Relaxed crystal structures

Ca2SnTe3 (Immm), relaxed in r2SCAN+rVV10:
{"group": "Immm", "cell": {"a": 4.498, "b": 13.558, "c": 6.351}, "sites": [["Sn", "2a", 0, 0, 0], ["Ca", "4g", 0, 0.3342, 0], ["Te", "2c", 0.5, 0.5, 0], ["Te", "4h", 0, 0.3325, 0.5]]}

TlLaTe2 (R-3m), relaxed in r2SCAN:
{"group": "R-3m", "cell": {"a": 4.673, "c": 24.327}, "sites": [["La", "3a", 0, 0, 0], ["Tl", "3b", 0, 0, 0.5], ["Te", "6c", 0, 0, 0.2591]]}

TlYTeSe (R3m), relaxed in r2SCAN:
{"group": "R3m", "cell": {"a": 4.307, "c": 23.89}, "sites": [["Y", "3a", 0, 0, 0], ["Tl", "3a", 0, 0, 0.4924], ["Te", "3a", 0, 0, 0.2561], ["Se", "3a", 0, 0, 0.7282]]}

TlYTeSe (R3m), relaxed in r2SCAN+rVV10:
{"group": "R3m", "cell": {"a": 4.28, "c": 23.724}, "sites": [["Y", "3a", 0, 0, 0], ["Tl", "3a", 0, 0, 0.4918], ["Te", "3a", 0, 0, 0.2556], ["Se", "3a", 0, 0, 0.729]]}

TlYTeSe (R-3m), relaxed in r2SCAN+rVV10:
{"group": "R-3m", "cell": {"a": 4.277, "c": 47.461}, "sites": [["Tl", "3a", 0, 0, 0], ["Tl", "3b", 0, 0, 0.5], ["Y", "6c", 0, 0, 0.2548], ["Se", "6c", 0, 0, 0.3801], ["Te", "6c", 0, 0, 0.117]]}

TlYTeSe (P63mc), relaxed in r2SCAN+rVV10:
{"group": "P6_3mc", "cell": {"a": 4.263, "c": 15.953}, "sites": [["Y", "2a", 0, 0, 0], ["Te", "2b", "1/3", "2/3", 0.1164], ["Se", "2b", "1/3", "2/3", 0.407], ["Tl", "2b", "1/3", "2/3", 0.7614]]}

TlYTeSe (P21/m), relaxed in r2SCAN+rVV10:
{"group": "P2_1/m", "cell": {"a": 7.371, "b": 4.289, "c": 8.298, "beta": 107.45}, "sites": [["Y", "2e", 0.7618, 0.25, -0.0005], ["Tl", "2e", 0.2197, 0.25, 0.4892], ["Te", "2e", 0.4958, 0.25, 0.2305], ["Se", "2e", 0.0225, 0.25, 0.8088]]}
